Relaxed structures: R-3m Pt2Te3(0001) on Pm-3m CuAu3(100)

6 cells of Pt2Te3(0001) on 5 of CuAu3(100), with [1-210] along [010]; the film is strained by −0.4% and −4.1% in the plane and +3.8% along its normal. The learned potential PET-MAD placed the film on the substrate, for up to three pairs of terminations. DFT then relaxed up to 6 Å on each side of the interface, with the rest of the substrate held and the rest of the film rigid, and the same atoms of each slab alone.

The interface (45 Au, 15 Cu, 24 Pt and 36 Te atoms), relaxed in r2SCAN+rVV10:
120
Lattice="3.9988 0 0 0 19.9938 0 0 0 40.96" pbc="T T F"
Au 0.001 1.996 6.67
Au 2 3.995 6.669
Au 0.001 5.995 6.67
Au 2 7.994 6.669
Au 0.001 9.994 6.67
Au 2 11.993 6.669
Au 0.001 13.993 6.67
Au 2 15.992 6.669
Au 0.001 17.991 6.67
Au 2 19.99 6.669
Cu 0 0.001 8.609
Cu 0 4 8.609
Cu 0 7.999 8.609
Cu 0 11.997 8.609
Cu 0 15.996 8.609
Au 1.999 1.998 8.651
Au 1.999 5.996 8.651
Au 1.999 9.995 8.651
Au 1.999 13.994 8.651
Au 1.999 17.992 8.651
Au 2 -0.001 10.639
Au 0.001 1.999 10.64
Au 2 3.998 10.639
Au 0.001 5.998 10.64
Au 2 7.997 10.639
Au 0.001 9.997 10.64
Au 2 11.995 10.639
Au 0.001 13.996 10.64
Au 2 15.994 10.639
Au 0.001 17.994 10.64
Au 2 5.965 12.618
Cu 0.001 8.004 12.629
Au 2 10.023 12.624
Au 2 13.974 12.633
Cu 0 16 12.641
Au 2 18.04 12.647
Cu 0.001 0.017 12.676
Au 2 1.977 12.663
Cu 0.001 3.962 12.664
Cu 0 12.009 12.652
Au 2.001 7.987 14.55
Au 0.001 5.986 14.624
Au 0.001 10.016 14.622
Au 0.001 14.001 14.642
Au 2 15.989 14.584
Au 0.001 17.992 14.647
Au 0.001 1.994 14.686
Au 2 4.015 14.653
Au 2 12.002 14.668
Au 2 19.986 14.734
Cu 0.001 7.99 16.418
Cu 0.002 4.06 16.536
Cu 0 11.996 16.537
Cu 0 15.989 16.471
Au 2.001 9.952 16.624
Cu 0.001 19.961 16.564
Au 2.001 2.057 16.692
Au 2 6.112 16.718
Au 2 13.965 16.712
Au 2 17.907 16.72
Te 1.998 15.877 18.798
Te 3.997 5.852 18.908
Te 3.998 12.539 19.061
Te 3.997 19.352 19.072
Te 1.998 9.274 19.163
Te 1.998 2.569 19.267
Pt 3.997 14.856 20.383
Pt 1.998 18.193 20.427
Pt 1.998 4.856 20.549
Pt 3.998 8.161 20.501
Pt 1.998 11.506 20.557
Pt 3.997 1.504 20.657
Te 1.998 13.821 21.847
Te 3.997 17.085 21.798
Te 1.998 7.095 21.918
Te 1.998 0.386 22.032
Te 3.998 3.805 22.021
Te 3.998 10.429 21.981
Te 1.999 2.685 24.63
Te 0 6.017 24.63
Te 1.999 9.35 24.63
Te 0 12.682 24.63
Te 1.999 16.014 24.63
Te 0 19.347 24.63
Pt 0.001 1.61 25.897
Pt 2.001 4.942 25.897
Pt 0.001 8.275 25.897
Pt 2.001 11.607 25.897
Pt 0.001 14.939 25.897
Pt 2.001 18.272 25.897
Pt 2.003 0.52 27.402
Pt 0.004 3.853 27.402
Pt 2.003 7.185 27.402
Pt 0.004 10.517 27.402
Pt 2.003 13.85 27.402
Pt 0.004 17.182 27.402
Te 2.003 2.776 28.668
Te 0.004 6.109 28.668
Te 2.003 9.441 28.668
Te 0.004 12.773 28.668
Te 2.003 16.105 28.668
Te 0.004 19.438 28.668
Te 3.992 1.701 31.427
Te 1.993 5.034 31.427
Te 3.992 8.366 31.427
Te 1.993 11.698 31.427
Te 3.992 15.03 31.427
Te 1.993 18.363 31.427
Pt 1.994 0.622 32.852
Pt 3.993 3.955 32.852
Pt 1.994 7.287 32.852
Pt 3.993 10.619 32.852
Pt 1.994 13.952 32.852
Pt 3.993 17.284 32.852
Te 1.995 2.874 34.304
Te 3.995 6.207 34.304
Te 1.995 9.539 34.304
Te 3.995 12.871 34.304
Te 1.995 16.204 34.304
Te 3.995 19.536 34.304

The strained slab of R-3m Pt2Te3(0001) alone (24 Pt and 36 Te atoms), relaxed in r2SCAN+rVV10:
60
Lattice="3.9988 0 0 0 19.9938 0 0 0 28.8" pbc="T T F"
Te 2.002 2.606 6.787
Te 0.002 5.939 6.787
Te 2.002 9.271 6.786
Te 0.002 12.603 6.786
Te 2.002 15.936 6.787
Te 0.002 19.268 6.787
Pt 0.002 1.526 8.216
Pt 2.002 4.858 8.216
Pt 0.002 8.191 8.216
Pt 2.002 11.523 8.216
Pt 0.002 14.855 8.216
Pt 2.002 18.187 8.216
Te 2.002 0.446 9.628
Te 0.002 3.778 9.628
Te 2.002 7.111 9.628
Te 0.002 10.443 9.628
Te 2.002 13.775 9.628
Te 0.002 17.108 9.628
Te 2.007 2.705 12.38
Te 0.008 6.037 12.38
Te 2.007 9.369 12.38
Te 0.008 12.702 12.38
Te 2.007 16.034 12.38
Te 0.008 19.366 12.38
Pt 0.009 1.63 13.648
Pt 2.009 4.962 13.648
Pt 0.009 8.294 13.648
Pt 2.009 11.627 13.648
Pt 0.009 14.959 13.648
Pt 2.009 18.291 13.648
Pt 2.011 0.54 15.152
Pt 0.011 3.872 15.152
Pt 2.011 7.205 15.152
Pt 0.011 10.537 15.152
Pt 2.011 13.869 15.152
Pt 0.011 17.201 15.152
Te 2.011 2.796 16.418
Te 0.012 6.128 16.418
Te 2.011 9.46 16.418
Te 0.012 12.793 16.418
Te 2.011 16.125 16.418
Te 0.012 19.457 16.418
Te 0.001 1.721 19.178
Te 2.001 5.053 19.178
Te 0.001 8.386 19.178
Te 2.001 11.718 19.178
Te 0.001 15.05 19.178
Te 2.001 18.382 19.178
Pt 2.001 0.642 20.602
Pt 0.002 3.974 20.602
Pt 2.001 7.307 20.602
Pt 0.002 10.639 20.602
Pt 2.001 13.971 20.602
Pt 0.002 17.303 20.602
Te 2.003 2.894 22.054
Te 0.004 6.226 22.054
Te 2.003 9.559 22.054
Te 0.004 12.891 22.054
Te 2.003 16.223 22.054
Te 0.004 19.556 22.054

The interface (45 Au, 15 Cu, 24 Pt and 36 Te atoms), relaxed in r2SCAN+rVV10:
120
Lattice="3.9988 0 0 0 19.9938 0 0 0 40.96" pbc="T T F"
Au 2.002 1.996 6.503
Au 2.002 5.995 6.503
Au 2.002 9.993 6.503
Au 2.002 13.992 6.503
Au 2.002 17.991 6.503
Cu 0.001 0.002 6.733
Cu 0.001 4 6.733
Cu 0.001 7.999 6.733
Cu 0.001 11.998 6.733
Cu 0.001 15.997 6.733
Au 1.999 0.001 8.562
Au 3.997 2 8.561
Au 1.999 4 8.562
Au 3.997 5.999 8.561
Au 1.999 7.998 8.562
Au 3.997 9.997 8.561
Au 1.999 11.997 8.562
Au 3.997 13.996 8.561
Au 1.999 15.996 8.562
Au 3.997 17.995 8.561
Cu 3.994 0.002 10.562
Au 2 2 10.581
Cu 3.994 4.001 10.562
Au 2 5.999 10.581
Cu 3.994 8 10.562
Au 2 9.998 10.581
Cu 3.994 11.998 10.562
Au 2 13.996 10.581
Cu 3.994 15.997 10.562
Au 2 17.995 10.581
Au 1.998 0.007 12.559
Au 0 1.994 12.593
Au 1.997 3.984 12.576
Au 3.996 6.002 12.563
Au 1.998 8.009 12.581
Au 0 10.001 12.587
Au 1.998 11.983 12.585
Au 3.996 13.987 12.572
Au 1.997 16 12.59
Au 3.998 17.996 12.578
Au 1.992 5.99 14.533
Au 2.002 1.975 14.585
Cu 3.993 3.99 14.575
Cu 0 8.026 14.592
Au 2.004 9.992 14.609
Cu 0.002 11.978 14.615
Au 1.993 13.966 14.559
Cu 3.991 15.984 14.555
Au 1.999 18.053 14.566
Cu 0.005 0.003 14.651
Au 1.998 4.008 16.54
Au 3.994 5.986 16.499
Au 1.994 15.991 16.475
Au 1.996 0.003 16.607
Au 3.998 2.009 16.598
Au 1.993 7.974 16.566
Au 3.996 9.993 16.604
Au 1.999 11.995 16.602
Au 3.997 14.013 16.561
Au 3.993 17.969 16.568
Te 0.098 3.359 19.171
Te 2.09 6.789 19.181
Te 2.101 13.345 19.178
Te 0.09 16.773 19.182
Te 2.088 0.07 19.315
Te 0.09 10.074 19.323
Pt 0.091 5.673 20.603
Pt 2.09 15.662 20.6
Pt 2.092 2.329 20.669
Pt 2.093 8.98 20.709
Pt 0.093 12.323 20.693
Pt 0.092 18.974 20.705
Te 2.091 4.601 22.026
Te 0.091 14.597 22.036
Te 0.09 1.258 22.119
Te 0.093 7.881 22.104
Te 2.09 11.251 22.133
Te 2.091 17.871 22.095
Te 2.093 0.158 24.793
Te 0.094 3.49 24.793
Te 2.093 6.822 24.793
Te 0.094 10.154 24.793
Te 2.093 13.487 24.793
Te 0.094 16.819 24.793
Pt 2.094 2.415 26.06
Pt 0.095 5.747 26.06
Pt 2.094 9.079 26.06
Pt 0.095 12.412 26.06
Pt 2.094 15.744 26.06
Pt 0.095 19.076 26.06
Pt 0.097 1.325 27.565
Pt 2.097 4.657 27.565
Pt 0.097 7.99 27.565
Pt 2.097 11.322 27.565
Pt 0.097 14.654 27.565
Pt 2.097 17.987 27.565
Te 2.097 0.249 28.831
Te 0.098 3.581 28.831
Te 2.097 6.913 28.831
Te 0.098 10.245 28.831
Te 2.097 13.578 28.831
Te 0.098 16.91 28.831
Te 2.087 2.506 31.59
Te 0.087 5.838 31.59
Te 2.087 9.171 31.59
Te 0.087 12.503 31.59
Te 2.087 15.835 31.59
Te 0.087 19.168 31.59
Pt 0.088 1.427 33.015
Pt 2.087 4.759 33.015
Pt 0.088 8.092 33.015
Pt 2.087 11.424 33.015
Pt 0.088 14.756 33.015
Pt 2.087 18.088 33.015
Te 2.089 0.347 34.467
Te 0.09 3.679 34.467
Te 2.089 7.011 34.467
Te 0.09 10.344 34.467
Te 2.089 13.676 34.467
Te 0.09 17.008 34.467
